Relaxed surfaces of CsSrFe4As4 (P4/mmm)

Miller indices refer to the conventional cell with roughly a = 3.9 Å, c = 13.5 Å. A slab's termination, or an adsorbate's site, needn't be the most stable one. Unless it was free, the lattice is the bulk crystal's, which may come from another functional.

A (001) slab (8 As, 2 Cs, 8 Fe and 2 Sr atoms), relaxed in r2SCAN with the first 8 atoms held:
20
Lattice="5.5132 0 0 0 5.7067 0 0 0 27.9742" pbc="T T F"
Fe 1.378 1.427 12.015
Fe 4.135 1.427 12.015
Fe 1.378 4.28 12.015
Fe 4.135 4.28 12.015
As 0 0 13.455
As 2.757 2.853 13.455
Sr 2.757 0 15.205
Sr 0 2.853 15.205
Cs 0 0 8.56
Cs 2.757 2.853 8.56
As 2.757 0 10.605
As 0 2.853 10.605
As 0 0 16.937
As 2.757 2.853 16.937
Fe 1.378 1.427 18.376
Fe 4.135 1.427 18.376
Fe 1.378 4.28 18.376
Fe 4.135 4.28 18.376
As 2.757 0 19.728
As 0 2.853 19.728
